Relaxed surfaces of Er4Mg3Si2 (P2/m)

Miller indices refer to the conventional cell with roughly a = 7.2 Å, b = 4.0 Å, c = 7.8 Å, beta = 108.6°. A slab's termination, or an adsorbate's site, needn't be the most stable one. Unless it was free, the lattice is the bulk crystal's, which may come from another functional.

A (001) slab (8 Er, 6 Mg and 4 Si atoms), relaxed in r2SCAN with the first 7 atoms held:
18
Lattice="4.0612 0 0 0 7.1818 0 0 0 28.4347" pbc="T T F"
Mg 2.031 3.591 11.347
Si 2.031 0.832 12.184
Er 0 5.979 12.741
Er 0 2.395 13.39
Mg 2.031 0.363 15.045
Mg 2.031 4.336 15.054
Er 0 2.304 16.709
Mg 2.031 6.81 7.668
Mg 2.031 2.801 7.765
Er 0 4.832 9.221
Er 0 1.2 10.002
Si 2.031 6.311 10.551
Er 0 5.929 17.35
Si 2.031 3.886 17.899
Mg 2.031 1.084 18.789
Si 2.031 5.535 19.655
Er 0 3.484 19.953
Er 0 7.05 20.825

A (001) slab (8 Er, 6 Mg and 4 Si atoms), relaxed in r2SCAN:
18
Lattice="4.0612 0 0 0 7.1818 0 0 0 30.0987" pbc="T T F"
Mg 2.031 2.586 7.891
Er 0 4.851 9.175
Er 0 1.225 10.116
Si 2.031 6.335 10.463
Mg 2.031 3.618 11.272
Si 2.031 0.805 12.219
Er 0 5.956 12.724
Er 0 2.397 13.39
Mg 2.031 0.347 15.047
Mg 2.031 4.351 15.052
Er 0 2.302 16.708
Er 0 5.925 17.375
Si 2.031 3.894 17.88
Mg 2.031 1.081 18.827
Si 2.031 5.546 19.636
Er 0 3.473 19.983
Er 0 7.03 20.923
Mg 2.031 2.113 22.208

A (10-1) slab (12 Er, 9 Mg and 6 Si atoms), relaxed in r2SCAN with the first 12 atoms held:
27
Lattice="4.0612 0 0 0 8.7696 0 0 0 32.2024" pbc="T T F"
Mg 2.031 3.316 12.347
Er 0 0.533 12.435
Mg 2.031 6.846 13.704
Er 0 4.389 14.973
Mg 2.031 1.605 15.061
Er 0 7.93 15.809
Si 2.031 6.074 16.481
Si 2.031 3.769 16.99
Er 0 1.913 17.663
Mg 2.031 8.238 18.411
Er 0 5.454 18.498
Mg 2.031 2.997 19.768
Mg 2.031 1.846 7.392
Mg 2.031 5.455 8.965
Er 0 8.334 9.04
Er 0 2.955 9.578
Si 2.031 1.182 10.449
Si 2.031 7.652 10.973
Er 0 5.761 11.522
Er 0 0.492 20.993
Mg 2.031 6.523 21.176
Er 0 4.087 21.891
Si 2.031 2.189 22.435
Si 2.031 8.679 23.114
Er 0 6.885 23.835
Er 0 1.595 24.334
Mg 2.031 4.257 24.391

A (10-2) slab (24 Er, 18 Mg and 12 Si atoms), relaxed in r2SCAN:
54
Lattice="4.0612 0 0 0 27.9985 0 0 0 26.6759" pbc="T T F"
Mg 2.031 3.347 7.571
Er 0 0.541 7.985
Er 0 14.251 8.087
Er 0 25.028 8.802
Mg 2.031 22.413 8.87
Mg 2.031 8.303 8.995
Er 0 10.92 8.96
Si 2.031 26.929 9.205
Si 2.031 12.795 9.409
Si 2.031 1.208 9.918
Si 2.031 15.133 9.904
Er 0 17.078 9.852
Er 0 3.186 9.972
Mg 2.031 19.758 10.423
Mg 2.031 5.656 10.515
Mg 2.031 24.918 11.237
Mg 2.031 10.894 11.442
Er 0 27.727 11.387
Er 0 13.703 11.503
Er 0 22.211 11.467
Er 0 8.189 11.625
Mg 2.031 16.251 12.445
Mg 2.031 2.268 12.501
Er 0 18.784 12.777
Er 0 4.784 12.98
Si 2.031 20.744 13.05
Si 2.031 6.739 13.205
Si 2.031 23.069 13.471
Si 2.031 9.064 13.626
Er 0 25.024 13.696
Er 0 11.024 13.899
Mg 2.031 13.557 14.231
Mg 2.031 27.54 14.175
Er 0 21.619 15.051
Er 0 7.597 15.209
Er 0 16.105 15.173
Mg 2.031 18.913 15.233
Er 0 2.081 15.289
Mg 2.031 4.89 15.439
Mg 2.031 24.152 16.161
Mg 2.031 10.05 16.253
Er 0 26.622 16.704
Si 2.031 0.601 16.757
Er 0 12.73 16.824
Si 2.031 14.674 16.772
Si 2.031 17.013 17.267
Si 2.031 2.878 17.471
Er 0 18.888 17.716
Mg 2.031 21.505 17.681
Mg 2.031 7.395 17.805
Er 0 4.779 17.874
Er 0 15.557 18.589
Er 0 1.268 18.691
Mg 2.031 26.461 19.105

A (20-3) slab (20 Er, 15 Mg and 10 Si atoms), relaxed in r2SCAN with the first 23 atoms held:
45
Lattice="4.0612 0 0 0 22.2304 0 0 0 29.0817" pbc="T T F"
Mg 2.031 0.403 11.873
Er 0 8.371 11.945
Si 2.031 12.696 11.943
Mg 2.031 5.814 11.997
Er 0 19.923 12.424
Er 0 11.549 13.714
Mg 2.031 3.428 14.141
Er 0 0.871 14.194
Si 2.031 18.777 14.196
Mg 2.031 8.84 14.265
Er 0 16.808 14.337
Si 2.031 21.133 14.335
Mg 2.031 14.251 14.389
Er 0 6.13 14.816
Er 0 19.986 16.106
Mg 2.031 11.865 16.534
Si 2.031 4.984 16.588
Er 0 9.308 16.586
Er 0 3.015 16.729
Si 2.031 7.339 16.727
Mg 2.031 17.277 16.657
Mg 2.031 0.458 16.781
Er 0 14.567 17.209
Er 0 3.151 7.998
Er 0 6.225 9.282
Er 0 -0.001 9.432
Si 2.031 1.922 9.511
Mg 2.031 8.903 9.476
Si 2.031 4.316 9.645
Mg 2.031 19.64 9.847
Er 0 11.437 10.253
Er 0 3.157 11.446
Er 0 14.62 11.735
Mg 2.031 17.308 11.835
Si 2.031 10.327 11.912
Er 0 6.119 18.369
Mg 2.031 20.29 18.713
Si 2.031 13.379 18.908
Er 0 17.696 19.092
Mg 2.031 3.417 19.169
Mg 2.031 8.898 19.187
Er 0 11.432 19.22
Si 2.031 15.755 19.16
Er 0 14.409 20.673
Mg 2.031 11.7 21.603
